Relaxed crystal structures

TlBa2BiO6 (R-3), relaxed in r2SCAN:
{"group": "R-3", "cell": {"a": 6.115, "c": 14.7}, "sites": [["Ba", "6c", 0, 0, 0.2505], ["Tl", "3a", 0, 0, 0], ["Bi", "3b", 0, 0, 0.5], ["O", "18f", 0.229, 0.3461, 0.085]]}

Tl2GaTe3O12 (R-3m), relaxed in r2SCAN:
{"group": "R-3m", "cell": {"a": 7.215, "c": 17.116}, "sites": [["Tl", "6c", 0, 0, 0.3652], ["Ga", "3a", 0, 0, 0], ["Te", "9d", 0.5, 0, 0.5], ["O", "18h", 0.8666, 0.1334, 0.0602], ["O", "18h", 0.1311, 0.8689, 0.191]]}

Tl6PoO12 (R-3), relaxed in r2SCAN:
{"group": "R-3", "cell": {"a": 9.834, "c": 9.527}, "sites": [["Tl", "18f", 0.0403, 0.2549, 0.6476], ["Po", "3a", 0, 0, 0], ["O", "18f", 0.0218, 0.222, 0.3972], ["O", "18f", 0.0343, 0.1906, 0.8845]]}

TlPo2O6 (Immm), relaxed in r2SCAN:
{"group": "Immm", "cell": {"a": 3.824, "b": 11.409, "c": 5.416}, "sites": [["Tl", "2a", 0, 0, 0], ["Po", "4g", 0, 0.3361, 0], ["O", "4j", 0.5, 0, 0.2571], ["O", "8l", 0, 0.1695, 0.2543]]}

Tl6GeO4(AsO4) (P3), relaxed in r2SCAN:
{"group": "P3", "cell": {"a": 8.642, "c": 5.125}, "sites": [["Tl", "3d", 0.3726, 0.279, 0], ["Tl", "3d", 0.6442, 0.7291, 0.4848], ["As", "1b", "1/3", "2/3", -0.0001], ["Ge", "1c", "2/3", "1/3", 0.4996], ["O", "1b", "1/3", "2/3", 0.3337], ["O", "1c", "2/3", "1/3", 0.8469], ["O", "3d", 0.4769, 0.6002, 0.8968], ["O", "3d", 0.5306, 0.4181, 0.3921]]}

TlSr2PoO6 (P21/c), relaxed in r2SCAN:
{"group": "P2_1/n", "cell": {"a": 5.915, "b": 6.083, "c": 8.425, "beta": 89.84}, "sites": [["Sr", "4e", 0.9869, 0.0495, 0.249], ["Tl", "2c", 0, 0.5, 0], ["Po", "2b", 0.5, 0, 0], ["O", "4e", 0.0981, 0.4619, 0.2578], ["O", "4e", 0.6943, 0.286, 0.0546], ["O", "4e", 0.2111, 0.1975, 0.9514]]}

TlSr2PoO6 (P-1), relaxed in r2SCAN:
{"group": "P-1", "cell": {"a": 5.936, "b": 6.105, "c": 8.39, "alpha": 89.56, "beta": 90.05, "gamma": 90.1}, "sites": [["Sr", "2i", 0.9822, 0.0512, 0.2544], ["Sr", "2i", 0.5089, 0.5498, 0.2559], ["Tl", "1c", 0, 0.5, 0], ["Tl", "1f", 0.5, 0, 0.5], ["Po", "1d", 0.5, 0, 0], ["Po", "1g", 0, 0.5, 0.5], ["O", "2i", 0.0923, 0.4627, 0.2454], ["O", "2i", 0.3903, 0.9573, 0.2306], ["O", "2i", 0.6847, 0.2743, 0.0638], ["O", "2i", 0.804, 0.7976, 0.4519], ["O", "2i", 0.2244, 0.1929, 0.9431], ["O", "2i", 0.3028, 0.6963, 0.543]]}
